Relaxed structures from a DFT study of Al on W's site at the ⟨100⟩ edge dislocation in W (Im-3m)

They can include metastable forms and reference structures, such as a clean host or a free molecule. Learned potentials proposed many of the starting structures, and made any amorphous part.

The defect in the dipole's cell (AlW587), relaxed in PBEsol with the first 382 atoms held:
588
Lattice="33.445 0 0 0.0809 31.2054 2.2307 0 0 8.9226" pbc="T T T"
W 15.821 0.064 2.232
W 12.425 0.322 2.232
W 24.232 1.835 2.231
W 20.968 1.888 2.232
W 27.504 1.912 2.231
W 30.802 2.045 2.232
W 17.658 2.068 2.232
W 0.664 2.185 2.232
W 3.999 2.333 2.232
W 14.274 2.309 2.232
W 7.396 2.539 2.232
W 10.779 2.627 2.232
W 22.636 4.068 2.231
W 25.859 4.076 2.231
W 19.402 4.161 2.232
W 29.096 4.163 2.231
W 16.137 4.323 2.232
W 32.348 4.284 2.231
W 2.171 4.414 2.232
W 12.809 4.541 2.233
W 5.481 4.56 2.232
W 8.957 4.834 2.232
W 21.084 6.326 2.231
W 24.266 6.288 2.231
W 27.449 6.329 2.231
W 17.896 6.437 2.232
W 30.641 6.422 2.231
W 0.392 6.541 2.232
W 14.69 6.59 2.232
W 3.595 6.667 2.232
W 11.393 6.681 2.233
W 6.807 6.814 2.232
W 22.718 8.534 2.231
W 25.854 8.534 2.232
W 19.59 8.608 2.232
W 28.993 8.598 2.231
W 16.487 8.743 2.232
W 32.126 8.707 2.232
W 1.792 8.837 2.232
W 13.454 8.913 2.232
W 4.85 8.987 2.232
W 7.802 9.185 2.233
W 10.563 9.183 2.232
W 21.205 10.814 2.231
W 24.3 10.77 2.231
W 27.401 10.803 2.231
W 18.135 10.932 2.232
W 30.495 10.9 2.231
W 0.12 11.032 2.232
W 15.109 11.109 2.232
W 3.159 11.185 2.232
W 12.132 11.34 2.232
W 6.156 11.366 2.233
W 9.147 11.52 2.232
W 22.769 13.034 2.231
W 25.846 13.027 2.231
W 19.71 13.134 2.232
W 28.918 13.105 2.231
W 31.969 13.237 2.232
W 16.683 13.304 2.232
W 13.679 13.516 2.232
W 21.245 15.331 2.231
W 24.306 15.262 2.231
W 27.367 15.314 2.231
W 30.408 15.446 2.232
W 18.22 15.505 2.232
W 15.21 15.702 2.232
W 22.773 17.513 2.232
W 25.827 17.508 2.231
W 28.854 17.647 2.232
W 19.751 17.691 2.232
W 16.747 17.902 2.232
W 24.283 19.686 2.232
W 27.274 19.84 2.231
W 21.297 19.866 2.232
W 18.321 20.097 2.232
W 22.867 22.024 2.232
W 25.628 22.022 2.231
W 19.975 22.294 2.232
W 16.943 22.464 2.232
W 26.622 24.393 2.232
W 22.036 24.525 2.231
W 18.74 24.617 2.232
W 24.471 26.372 2.232
W 27.949 26.646 2.232
W 20.621 26.665 2.232
W 17.293 26.883 2.232
W 22.651 28.58 2.232
W 26.033 28.667 2.232
W 19.156 28.898 2.232
W 29.43 28.874 2.232
W 15.771 29.138 2.232
W 24.314 30.817 2.231
W 21.004 30.885 2.232
W 27.634 30.936 2.232
W 17.608 31.142 2.232
W 30.98 31.095 2.232
W 14.101 0.205 4.463
W 22.601 1.844 4.462
W 25.863 1.861 4.462
W 19.317 1.969 4.462
W 29.15 1.976 4.462
W 32.454 2.115 4.462
W 15.971 2.182 4.463
W 2.324 2.257 4.463
W 5.684 2.424 4.463
W 12.457 2.529 4.462
W 9.075 2.605 4.463
W 21.022 4.102 4.462
W 24.245 4.059 4.462
W 27.475 4.113 4.462
W 17.77 4.238 4.462
W 30.719 4.221 4.462
W 0.532 4.348 4.462
W 14.488 4.428 4.463
W 3.808 4.481 4.462
W 7.179 4.674 4.463
W 10.594 4.912 4.462
W 22.674 6.297 4.462
W 25.855 6.3 4.462
W 19.489 6.374 4.462
W 29.042 6.37 4.462
W 16.29 6.512 4.463
W 32.237 6.48 4.462
W 1.988 6.603 4.462
W 5.187 6.731 4.463
W 13.061 6.655 4.463
W 8.479 6.904 4.462
W 24.284 8.525 4.462
W 21.151 8.563 4.462
W 27.423 8.559 4.462
W 30.56 8.65 4.462
W 18.032 8.67 4.462
W 0.24 8.77 4.463
W 14.951 8.826 4.463
W 3.329 8.908 4.463
W 11.968 9.009 4.462
W 6.335 9.067 4.464
W 9.197 9.36 4.463
W 22.75 10.782 4.462
W 25.85 10.777 4.462
W 28.95 10.845 4.462
W 19.666 10.865 4.462
W 16.614 11.014 4.463
W 32.033 10.962 4.462
W 1.644 11.107 4.463
W 13.614 11.212 4.463
W 4.661 11.273 4.463
W 7.637 11.475 4.463
W 10.658 11.481 4.463
W 24.307 13.019 4.462
W 21.236 13.073 4.462
W 27.384 13.057 4.462
W 18.192 13.211 4.462
W 30.446 13.166 4.462
W 0.043 13.313 4.463
W 15.179 13.408 4.463
W 12.176 13.619 4.463
W 22.773 15.28 4.462
W 25.84 15.273 4.462
W 19.729 15.409 4.462
W 28.889 15.375 4.462
W 16.715 15.603 4.463
W 24.299 17.484 4.462
W 21.254 17.587 4.462
W 27.344 17.567 4.462
W 18.251 17.799 4.463
W 22.772 19.725 4.462
W 25.793 19.731 4.462
W 28.769 19.934 4.463
W 19.815 19.994 4.463
W 16.815 20.193 4.462
W 24.233 21.846 4.462
W 27.095 22.14 4.462
W 21.462 22.197 4.463
W 18.479 22.38 4.463
W 24.951 24.303 4.463
W 28.242 24.476 4.462
W 20.368 24.551 4.462
W 17.139 24.695 4.463
W 22.834 26.295 4.463
W 26.25 26.533 4.463
W 18.942 26.778 4.462
W 24.354 28.601 4.462
W 20.972 28.678 4.463
W 27.746 28.783 4.462
W 17.459 29.025 4.463
W 22.663 30.819 4.462
W 25.969 30.86 4.463
W 19.329 31.001 4.462
W 29.31 31.017 4.463
W 15.821 0.064 6.694
W 12.425 0.322 6.694
W 24.232 1.835 6.693
W 20.968 1.888 6.693
W 27.504 1.912 6.693
W 30.802 2.045 6.693
W 17.658 2.068 6.693
W 0.664 2.185 6.693
W 3.999 2.333 6.693
W 14.274 2.309 6.694
W 7.396 2.539 6.694
W 10.779 2.627 6.694
W 22.636 4.068 6.693
W 25.859 4.076 6.693
W 19.402 4.161 6.693
W 29.096 4.163 6.693
W 16.137 4.323 6.693
W 32.348 4.284 6.693
W 2.171 4.414 6.693
W 12.809 4.541 6.694
W 5.481 4.56 6.694
W 8.957 4.834 6.694
W 21.084 6.326 6.693
W 24.266 6.288 6.693
W 27.449 6.329 6.693
W 17.896 6.437 6.693
W 30.641 6.422 6.693
W 0.392 6.541 6.693
W 14.69 6.59 6.693
W 3.595 6.667 6.693
W 11.393 6.681 6.694
W 6.807 6.814 6.693
W 22.718 8.534 6.693
W 25.854 8.534 6.693
W 19.59 8.608 6.693
W 28.993 8.598 6.693
W 16.487 8.743 6.693
W 32.126 8.707 6.693
W 1.792 8.837 6.693
W 13.454 8.913 6.693
W 4.85 8.987 6.694
W 7.802 9.185 6.694
W 10.563 9.183 6.694
W 21.205 10.814 6.693
W 24.3 10.77 6.692
W 27.401 10.803 6.693
W 18.135 10.932 6.693
W 30.495 10.9 6.693
W 0.12 11.032 6.693
W 15.109 11.109 6.693
W 3.159 11.185 6.693
W 12.132 11.34 6.693
W 6.156 11.366 6.694
W 9.147 11.52 6.694
W 22.769 13.034 6.693
W 25.846 13.027 6.693
W 19.71 13.134 6.693
W 28.918 13.105 6.693
W 31.969 13.237 6.693
W 16.683 13.304 6.693
W 13.679 13.516 6.694
W 21.245 15.331 6.693
W 24.306 15.262 6.693
W 27.367 15.314 6.692
W 30.408 15.446 6.693
W 18.22 15.505 6.693
W 15.21 15.702 6.693
W 22.773 17.513 6.693
W 25.827 17.508 6.693
W 28.854 17.647 6.693
W 19.751 17.691 6.693
W 16.747 17.902 6.693
W 24.283 19.686 6.693
W 27.274 19.84 6.693
W 21.297 19.866 6.693
W 18.321 20.097 6.693
W 22.867 22.024 6.693
W 25.628 22.022 6.692
W 19.975 22.294 6.693
W 16.943 22.464 6.693
W 26.622 24.393 6.693
W 22.036 24.525 6.692
W 18.74 24.617 6.693
W 24.471 26.372 6.693
W 27.949 26.646 6.693
W 20.621 26.665 6.693
W 17.293 26.883 6.693
W 22.651 28.58 6.693
W 26.033 28.667 6.693
W 19.156 28.898 6.693
W 29.43 28.874 6.694
W 15.771 29.138 6.694
W 24.314 30.817 6.693
W 21.004 30.885 6.693
W 27.634 30.936 6.693
W 17.608 31.142 6.693
W 30.98 31.095 6.693
W 14.101 0.205 8.925
W 22.601 1.844 8.924
W 25.863 1.861 8.924
W 19.317 1.969 8.924
W 29.15 1.976 8.924
W 32.454 2.115 8.924
W 15.971 2.182 8.924
W 2.324 2.257 8.924
W 5.684 2.424 8.925
W 12.457 2.529 8.924
W 9.075 2.605 8.925
W 21.022 4.102 8.924
W 24.245 4.059 8.924
W 27.475 4.113 8.924
W 17.77 4.238 8.924
W 30.719 4.221 8.924
W 0.532 4.348 8.924
W 14.488 4.428 8.925
W 3.808 4.481 8.924
W 7.179 4.674 8.924
W 10.594 4.912 8.924
W 22.674 6.297 8.924
W 25.855 6.3 8.924
W 19.489 6.374 8.924
W 29.042 6.37 8.923
W 16.29 6.512 8.924
W 32.237 6.48 8.924
W 1.988 6.603 8.924
W 5.187 6.731 8.925
W 13.061 6.655 8.925
W 8.479 6.904 8.924
W 24.284 8.525 8.924
W 21.151 8.563 8.924
W 27.423 8.559 8.924
W 30.56 8.65 8.924
W 18.032 8.67 8.924
W 0.24 8.77 8.924
W 14.951 8.826 8.924
W 3.329 8.908 8.924
W 11.968 9.009 8.924
W 6.335 9.067 8.925
W 9.196 9.36 8.925
W 22.75 10.782 8.924
W 25.85 10.777 8.924
W 28.95 10.845 8.924
W 19.666 10.865 8.924
W 16.614 11.014 8.925
W 32.033 10.962 8.924
W 1.644 11.107 8.925
W 13.614 11.212 8.924
W 4.661 11.273 8.925
W 7.637 11.475 8.925
W 10.658 11.481 8.925
W 24.307 13.019 8.924
W 21.236 13.073 8.924
W 27.384 13.057 8.924
W 18.192 13.211 8.924
W 30.446 13.166 8.924
W 0.043 13.313 8.925
W 15.179 13.408 8.924
W 12.176 13.619 8.925
W 22.773 15.28 8.924
W 25.84 15.273 8.924
W 19.729 15.409 8.924
W 28.889 15.375 8.924
W 16.715 15.603 8.924
W 24.299 17.484 8.923
W 21.254 17.587 8.923
W 27.344 17.567 8.923
W 18.251 17.799 8.923
W 22.772 19.725 8.923
W 25.793 19.731 8.923
W 28.769 19.934 8.923
W 19.815 19.994 8.923
W 16.815 20.193 8.923
W 24.233 21.846 8.923
W 27.095 22.14 8.923
W 21.462 22.197 8.924
W 18.479 22.38 8.923
W 24.951 24.303 8.924
W 28.242 24.476 8.923
W 20.368 24.551 8.923
W 17.139 24.695 8.923
W 22.834 26.295 8.924
W 26.25 26.533 8.923
W 18.942 26.778 8.923
W 24.354 28.601 8.923
W 20.972 28.678 8.924
W 27.746 28.783 8.923
W 17.459 29.025 8.923
W 22.663 30.819 8.923
W 25.969 30.86 8.923
W 19.329 31.001 8.923
W 29.31 31.017 8.923
W 2.45 0.112 2.232
W 5.795 0.269 2.232
W 9.115 0.389 2.233
W 1.558 13.392 2.232
W 4.576 13.56 2.233
W 7.603 13.699 2.233
W 10.657 13.693 2.232
W 33.437 15.604 2.232
W 3.022 15.763 2.235
W 6.063 15.894 2.232
W 9.124 15.947 2.235
W 12.184 15.876 2.232
W 31.873 17.815 2.232
W 1.462 17.971 2.232
W 4.513 18.098 2.229
W 13.718 18.073 2.232
W 7.582 18.178 2.229
W 10.658 18.175 2.233
W 30.271 20.022 2.232
W 33.311 20.176 2.234
W 2.935 20.307 2.229
W 15.294 20.276 2.231
W 9.129 20.438 2.23
W 12.223 20.394 2.233
W 28.579 22.219 2.232
W 31.638 22.37 2.233
W 1.301 22.499 2.236
W 4.424 22.606 2.21
W 13.839 22.599 2.232
W 7.587 22.672 2.211
W 10.714 22.672 2.236
W 29.835 24.54 2.232
W 33.04 24.665 2.233
W 2.789 24.782 2.229
W 15.532 24.769 2.231
W 9.163 24.917 2.229
W 12.343 24.88 2.234
W 31.26 26.792 2.232
W 1.085 26.921 2.233
W 4.336 27.045 2.229
W 14.026 27.045 2.232
W 7.569 27.133 2.229
W 10.79 27.137 2.233
W 32.766 29.022 2.231
W 2.629 29.158 2.234
W 5.925 29.292 2.231
W 12.461 29.318 2.232
W 9.196 29.368 2.234
W 6.028 20.423 2.253
W 5.981 24.853 2.255
W 0.782 0.037 4.464
W 4.119 0.189 4.462
W 7.46 0.345 4.463
W 10.766 0.388 4.463
W 3.068 13.475 4.463
W 6.086 13.64 4.463
W 9.131 13.723 4.463
W 31.922 15.523 4.463
W 1.506 15.683 4.463
W 4.541 15.833 4.463
W 13.701 15.797 4.463
W 7.59 15.936 4.463
W 10.657 15.926 4.463
W 30.363 17.733 4.463
W 33.389 17.895 4.463
W 2.986 18.043 4.463
W 15.236 17.997 4.462
W 6.046 18.147 4.463
W 12.19 18.135 4.463
W 9.12 18.191 4.463
W 31.786 20.101 4.463
W 1.395 20.244 4.463
W 4.47 20.341 4.463
W 13.762 20.343 4.462
W 7.588 20.411 4.463
W 10.68 20.425 4.463
W 30.104 22.299 4.462
W 33.202 22.437 4.463
W 15.394 22.537 4.463
W 2.906 22.556 4.463
W 12.266 22.643 4.463
Al 6.004 22.653 4.463
W 9.108 22.68 4.463
W 31.442 24.604 4.463
W 1.19 24.725 4.463
W 13.939 24.833 4.462
W 4.371 24.854 4.464
W 7.587 24.925 4.463
W 10.758 24.909 4.463
W 29.623 26.726 4.463
W 32.903 26.858 4.463
W 2.714 26.981 4.463
W 15.658 26.968 4.462
W 5.955 27.094 4.463
W 9.181 27.144 4.463
W 12.403 27.104 4.463
W 31.105 28.95 4.462
W 0.975 29.092 4.463
W 4.28 29.228 4.463
W 14.113 29.237 4.463
W 7.565 29.343 4.463
W 10.829 29.364 4.463
W 32.648 31.169 4.462
W 2.451 0.11 6.693
W 5.795 0.27 6.694
W 9.114 0.387 6.694
W 1.558 13.392 6.694
W 4.576 13.56 6.693
W 7.603 13.699 6.694
W 10.657 13.693 6.694
W 33.437 15.604 6.694
W 3.022 15.763 6.692
W 6.063 15.894 6.695
W 9.124 15.947 6.692
W 12.184 15.875 6.694
W 31.873 17.815 6.693
W 1.462 17.971 6.693
W 4.513 18.099 6.697
W 13.718 18.073 6.693
W 7.582 18.177 6.697
W 10.658 18.175 6.693
W 30.271 20.022 6.693
W 33.311 20.176 6.692
W 2.935 20.307 6.697
W 15.294 20.275 6.693
W 6.028 20.423 6.674
W 9.129 20.438 6.697
W 12.223 20.394 6.692
W 28.579 22.22 6.693
W 31.637 22.37 6.693
W 1.301 22.498 6.69
W 4.424 22.607 6.716
W 13.839 22.599 6.693
W 7.586 22.672 6.716
W 10.714 22.672 6.69
W 29.835 24.54 6.694
W 33.039 24.665 6.692
W 2.788 24.782 6.697
W 15.532 24.769 6.693
W 5.98 24.853 6.671
W 9.163 24.917 6.697
W 12.343 24.88 6.692
W 31.26 26.792 6.693
W 1.085 26.921 6.693
W 4.336 27.045 6.697
W 14.026 27.045 6.693
W 7.569 27.133 6.697
W 10.791 27.137 6.693
W 32.766 29.022 6.694
W 2.629 29.158 6.691
W 5.925 29.292 6.695
W 12.461 29.319 6.694
W 9.196 29.368 6.692
W 0.783 0.037 8.923
W 4.119 0.189 8.924
W 7.46 0.345 8.925
W 10.766 0.388 8.924
W 3.068 13.476 8.924
W 6.086 13.639 8.925
W 9.13 13.725 8.925
W 31.923 15.524 8.924
W 1.507 15.684 8.924
W 4.541 15.831 8.924
W 13.7 15.798 8.924
W 7.589 15.935 8.925
W 10.656 15.928 8.924
W 30.362 17.732 8.924
W 33.388 17.896 8.924
W 2.984 18.041 8.924
W 15.237 17.996 8.924
W 12.193 18.135 8.924
W 6.046 18.161 8.925
W 9.122 18.189 8.924
W 31.787 20.101 8.924
W 1.399 20.247 8.924
W 13.761 20.343 8.924
W 4.482 20.354 8.924
W 7.576 20.422 8.924
W 10.675 20.428 8.924
W 30.103 22.299 8.924
W 33.196 22.437 8.924
W 15.396 22.537 8.924
W 2.873 22.556 8.924
W 6.006 22.646 8.924
W 12.272 22.644 8.924
W 9.141 22.682 8.924
W 31.443 24.603 8.924
W 1.197 24.724 8.924
W 4.39 24.842 8.925
W 13.938 24.833 8.924
W 7.57 24.912 8.925
W 10.751 24.907 8.924
W 29.622 26.726 8.924
W 32.9 26.857 8.924
W 2.713 26.984 8.924
W 15.659 26.969 8.924
W 5.955 27.079 8.924
W 9.182 27.146 8.924
W 12.406 27.103 8.924
W 31.105 28.95 8.924
W 0.976 29.091 8.924
W 4.281 29.23 8.924
W 14.111 29.237 8.924
W 7.565 29.345 8.924
W 10.827 29.363 8.924
W 32.647 31.17 8.924

The defect in the perfect supercell (AlW251), relaxed in PBEsol with the first 46 atoms held:
252
Lattice="22.0824 0 0 11.0412 20.0759 0 0 0 8.9226" pbc="T T T"
W 11.041 2.231 0
W 11.041 6.692 0
W 9.464 8.923 0
W 12.619 8.923 0
W 17.35 11.153 0
W 20.505 11.153 0
W 23.66 11.153 0
W 26.814 11.153 0
W 22.082 13.384 0
W 22.082 17.845 0
W 11.041 0 2.231
W 11.041 4.461 2.231
W 9.464 6.692 2.231
W 12.619 6.692 2.231
W 7.887 8.923 2.231
W 11.041 8.923 2.231
W 14.196 8.923 2.231
W 18.928 11.153 2.231
W 22.082 11.153 2.231
W 25.237 11.153 2.231
W 20.505 13.384 2.231
W 23.66 13.384 2.231
W 22.082 15.615 2.231
W 11.041 2.231 4.461
W 11.041 6.692 4.461
W 9.464 8.923 4.461
W 12.619 8.923 4.461
W 17.35 11.153 4.461
W 20.505 11.153 4.461
W 23.66 11.153 4.461
W 26.814 11.153 4.461
W 22.082 13.384 4.461
W 22.082 17.845 4.461
W 11.041 0 6.692
W 11.041 4.461 6.692
W 9.464 6.692 6.692
W 12.619 6.692 6.692
W 7.887 8.923 6.692
W 11.041 8.923 6.692
W 14.196 8.923 6.692
W 18.928 11.153 6.692
W 22.082 11.153 6.692
W 25.237 11.153 6.692
W 20.505 13.384 6.692
W 23.66 13.384 6.692
W 22.082 15.615 6.692
Al 0 -0.001 -0.001
W 6.3 0 0
W 9.462 0 0
W 12.62 0 0
W 15.782 -0.001 0
W 18.959 0 0.001
W 1.59 2.248 0.001
W 4.734 2.23 0.001
W 7.886 2.23 0
W 14.196 2.23 -0.001
W 17.348 2.229 -0.001
W 20.49 2.25 -0.001
W 3.152 4.457 0
W 6.306 4.461 0
W 9.463 4.461 0
W 12.619 4.461 0
W 15.777 4.462 0
W 18.931 4.456 0
W 22.082 4.462 0
W 4.732 6.693 0.001
W 7.888 6.693 0
W 14.195 6.693 0
W 17.35 6.693 0
W 20.505 6.689 0
W 23.658 6.688 0
W 6.309 8.921 0
W 15.774 8.922 0
W 18.928 8.922 0
W 22.082 8.921 0
W 25.237 8.922 0
W 7.886 11.153 0
W 11.041 11.155 0
W 14.196 11.153 0
W 9.465 13.387 0
W 12.619 13.387 0
W 15.774 13.382 0
W 18.928 13.383 0
W 25.236 13.383 0
W 11.041 15.614 -0.001
W 14.193 15.619 0
W 17.347 15.614 0
W 20.504 15.615 0
W 23.66 15.615 0
W 26.817 15.614 -0.001
W 29.971 15.619 -0.001
W 12.633 17.826 0
W 15.775 17.846 0
W 18.927 17.846 0
W 25.238 17.846 -0.001
W 4.735 0 2.227
W 7.886 0 2.23
W 14.195 0 2.231
W 17.347 -0.001 2.227
W 3.155 2.23 2.234
W 6.308 2.23 2.23
W 9.463 2.23 2.231
W 12.619 2.231 2.231
W 15.775 2.23 2.229
W 18.928 2.229 2.234
W 22.082 2.208 2.208
W 4.73 4.46 2.231
W 7.886 4.461 2.231
W 14.197 4.461 2.23
W 17.353 4.459 2.23
W 20.507 4.461 2.234
W 23.659 4.463 2.235
W 6.309 6.692 2.231
W 15.774 6.692 2.231
W 18.928 6.688 2.228
W 22.082 6.69 2.232
W 25.236 6.688 2.228
W 17.351 8.923 2.231
W 20.505 8.921 2.23
W 23.659 8.921 2.23
W 26.814 8.924 2.232
W 6.309 11.152 2.23
W 9.464 11.154 2.23
W 12.619 11.155 2.23
W 15.773 11.152 2.232
W 7.887 13.387 2.228
W 11.042 13.386 2.232
W 14.196 13.387 2.228
W 17.35 13.383 2.231
W 26.815 13.384 2.231
W 9.465 15.614 2.233
W 12.617 15.614 2.234
W 15.771 15.616 2.23
W 18.927 15.615 2.231
W 25.237 15.615 2.23
W 28.393 15.616 2.23
W 14.196 17.847 2.233
W 17.349 17.846 2.229
W 20.504 17.845 2.231
W 23.66 17.845 2.231
W 26.816 17.846 2.229
W 29.969 17.846 2.234
W 11.042 17.868 2.208
W 1.59 0 2.252
W 20.492 -0.001 2.251
W 0 0 4.461
W 3.15 0.001 4.462
W 6.303 0 4.461
W 9.463 0 4.461
W 12.62 0 4.462
W 15.78 0 4.461
W 18.932 -0.001 4.461
W 1.574 2.237 4.462
W 4.728 2.228 4.461
W 7.885 2.23 4.462
W 14.197 2.23 4.461
W 17.355 2.227 4.461
W 20.509 2.236 4.461
W 22.082 4.449 4.462
W 3.153 4.46 4.462
W 6.308 4.46 4.461
W 9.463 4.461 4.462
W 12.619 4.461 4.461
W 15.775 4.46 4.461
W 18.929 4.46 4.462
W 4.731 6.692 4.462
W 7.886 6.692 4.462
W 14.196 6.691 4.461
W 17.351 6.691 4.461
W 20.505 6.69 4.461
W 23.659 6.691 4.462
W 6.309 8.921 4.461
W 15.774 8.921 4.462
W 18.928 8.921 4.462
W 22.082 8.922 4.461
W 25.236 8.92 4.461
W 7.887 11.155 4.461
W 11.042 11.153 4.461
W 14.196 11.155 4.461
W 9.464 13.384 4.461
W 12.618 13.385 4.462
W 15.773 13.384 4.462
W 18.927 13.384 4.462
W 25.237 13.384 4.461
W 28.392 13.383 4.461
W 11.042 15.627 4.461
W 14.194 15.616 4.461
W 17.349 15.616 4.461
W 20.505 15.615 4.462
W 23.66 15.615 4.461
W 26.816 15.615 4.461
W 29.971 15.616 4.461
W 12.615 17.84 4.461
W 15.769 17.848 4.461
W 18.926 17.845 4.461
W 25.238 17.845 4.461
W 28.395 17.847 4.461
W 31.55 17.839 4.461
W 1.59 0 6.672
W 4.736 0 6.695
W 7.887 0 6.692
W 14.196 0 6.693
W 17.347 -0.001 6.695
W 20.493 -0.001 6.67
W 3.154 2.229 6.688
W 6.308 2.23 6.693
W 9.463 2.231 6.692
W 12.619 2.23 6.692
W 15.774 2.23 6.693
W 18.928 2.228 6.689
W 22.082 2.208 6.715
W 4.731 4.46 6.693
W 7.886 4.461 6.693
W 14.197 4.461 6.692
W 17.353 4.459 6.692
W 20.507 4.462 6.689
W 23.659 4.462 6.689
W 6.309 6.692 6.692
W 15.774 6.692 6.692
W 18.928 6.688 6.695
W 22.082 6.69 6.691
W 25.236 6.689 6.694
W 17.351 8.923 6.691
W 20.505 8.921 6.692
W 23.659 8.921 6.693
W 26.814 8.924 6.692
W 6.309 11.151 6.691
W 9.464 11.155 6.692
W 12.619 11.155 6.692
W 15.773 11.152 6.692
W 7.887 13.387 6.694
W 11.042 13.386 6.691
W 14.195 13.387 6.694
W 17.35 13.383 6.692
W 26.814 13.383 6.692
W 9.465 15.612 6.687
W 12.617 15.614 6.688
W 15.771 15.616 6.693
W 18.927 15.615 6.693
W 25.237 15.614 6.692
W 28.393 15.615 6.692
W 14.196 17.846 6.688
W 17.349 17.846 6.693
W 20.505 17.845 6.692
W 23.66 17.846 6.692
W 26.815 17.846 6.693
W 29.969 17.846 6.688
W 11.041 17.867 6.714
W 3.124 -0.001 8.921
W 28.391 13.382 8.922
W 28.389 17.845 8.922
W 31.534 17.827 8.921
